Relaxed crystal structures

Sn3S4 (C2/m), relaxed in HSE06+D3:
{"group": "C2/m", "cell": {"a": 14.836, "b": 3.732, "c": 6.135, "beta": 107.99}, "sites": [["Sn", "2a", 0, 0, 0], ["Sn", "4i", 0.2577, 0, 0.2783], ["S", "4i", 0.1462, 0, 0.8397], ["S", "4i", 0.4197, 0, 0.7306]]}

Sn4S5 (I4/m), relaxed in HSE06+D3:
{"group": "I4/m", "cell": {"a": 8.707, "c": 5.497}, "sites": [["Sn", "8h", 0.0947, 0.293, 0], ["S", "2a", 0, 0, 0], ["S", "8h", 0.193, 0.5985, 0]]}

Sn5S6 (C2/m), relaxed in HSE06+D3:
{"group": "C2/m", "cell": {"a": 6.788, "b": 11.73, "c": 6.811, "beta": 108.57}, "sites": [["Sn", "2a", 0, 0, 0], ["Sn", "4g", 0, 0.3359, 0], ["Sn", "4h", 0, 0.1643, 0.5], ["S", "4i", 0.2361, 0, 0.7323], ["S", "8j", 0.2404, 0.172, 0.2435]]}

PbSnS2 (Pmc21), relaxed in HSE06+D3:
{"group": "Pmc2_1", "cell": {"a": 4.015, "b": 4.253, "c": 11.24}, "sites": [["Pb", "2a", 0, 0.1474, 0], ["Sn", "2b", 0.5, 0.3698, 0.2368], ["S", "2a", 0, 0.2337, 0.7536], ["S", "2b", 0.5, 0.2923, 0.4598]]}
